Relaxed crystal structures

Y3NiGe2 (Pnma), relaxed in r2SCAN+rVV10:
{"group": "Pnma", "cell": {"a": 11.344, "b": 4.143, "c": 11.278}, "sites": [["Y", "4c", 0.0584, 0.25, 0.127], ["Y", "4c", 0.2187, 0.25, 0.8027], ["Y", "4c", 0.3808, 0.25, 0.0568], ["Ni", "4c", 0.1282, 0.25, 0.3672], ["Ge", "4c", 0.3062, 0.25, 0.4954], ["Ge", "4c", 0.4802, 0.25, 0.8129]]}

Y3BeGe2 (Pnma), relaxed in r2SCAN+rVV10:
{"group": "Pnma", "cell": {"a": 11.315, "b": 4.046, "c": 11.467}, "sites": [["Y", "4c", 0.0627, 0.25, 0.1208], ["Y", "4c", 0.2029, 0.25, 0.7982], ["Y", "4c", 0.3791, 0.25, 0.0607], ["Be", "4c", 0.1369, 0.25, 0.3617], ["Ge", "4c", 0.303, 0.25, 0.4897], ["Ge", "4c", 0.4667, 0.25, 0.8189]]}

Y3NiGe2 (Pnma), relaxed in PBEsol:
{"group": "Pnma", "cell": {"a": 11.258, "b": 4.126, "c": 11.168}, "sites": [["Y", "4c", 0.0567, 0.25, 0.1274], ["Y", "4c", 0.218, 0.25, 0.8042], ["Y", "4c", 0.3816, 0.25, 0.0591], ["Ni", "4c", 0.1297, 0.25, 0.3681], ["Ge", "4c", 0.3065, 0.25, 0.4978], ["Ge", "4c", 0.4801, 0.25, 0.8131]]}

CaAc2Ge2 (P4/mbm), relaxed in r2SCAN+rVV10:
{"group": "P4/mbm", "cell": {"a": 8.019, "c": 4.734}, "sites": [["Ca", "2a", 0, 0, 0], ["Ac", "4h", 0.178, 0.678, 0.5], ["Ge", "4g", 0.3858, 0.8858, 0]]}

MgIn2Ge2 (P4/mbm), relaxed in r2SCAN+rVV10:
{"group": "P4/mbm", "cell": {"a": 7.052, "c": 4.468}, "sites": [["Mg", "2a", 0, 0, 0], ["In", "4h", 0.1834, 0.6834, 0.5], ["Ge", "4g", 0.3738, 0.8738, 0]]}

CaNi2Ge2 (I4/mmm), relaxed in r2SCAN+rVV10:
{"group": "I4/mmm", "cell": {"a": 4.027, "c": 9.969}, "sites": [["Ca", "2a", 0, 0, 0], ["Ni", "4d", 0, 0.5, 0.25], ["Ge", "4e", 0, 0, 0.369]]}

CaZn2Ge2 (I4/mmm), relaxed in r2SCAN+rVV10:
{"group": "I4/mmm", "cell": {"a": 4.237, "c": 10.541}, "sites": [["Ca", "2a", 0, 0, 0], ["Zn", "4d", 0, 0.5, 0.25], ["Ge", "4e", 0, 0, 0.3828]]}

Ca2Co4Ge3P (P4mm), relaxed in r2SCAN+rVV10:
{"group": "P4mm", "cell": {"a": 3.905, "c": 10.048}, "sites": [["Ca", "1a", 0, 0, 0], ["Ca", "1b", 0.5, 0.5, 0.4932], ["Co", "2c", 0.5, 0, 0.2346], ["Co", "2c", 0.5, 0, 0.7482], ["Ge", "1a", 0, 0, 0.3594], ["Ge", "1a", 0, 0, 0.6267], ["Ge", "1b", 0.5, 0.5, 0.8688], ["P", "1b", 0.5, 0.5, 0.1344]]}

La2Al2Ge3 (C2/m), relaxed in r2SCAN+rVV10:
{"group": "C2/m", "cell": {"a": 16.041, "b": 4.286, "c": 11.963, "beta": 126.44}, "sites": [["La", "4i", 0.1023, 0, 0.4468], ["La", "4i", 0.2325, 0, 0.8389], ["Al", "4i", 0.0892, 0, 0.1525], ["Al", "4i", 0.4536, 0, 0.1866], ["Ge", "4i", 0.1077, 0, 0.9563], ["Ge", "4i", 0.3452, 0, 0.6991], ["Ge", "4i", 0.4211, 0, 0.374]]}
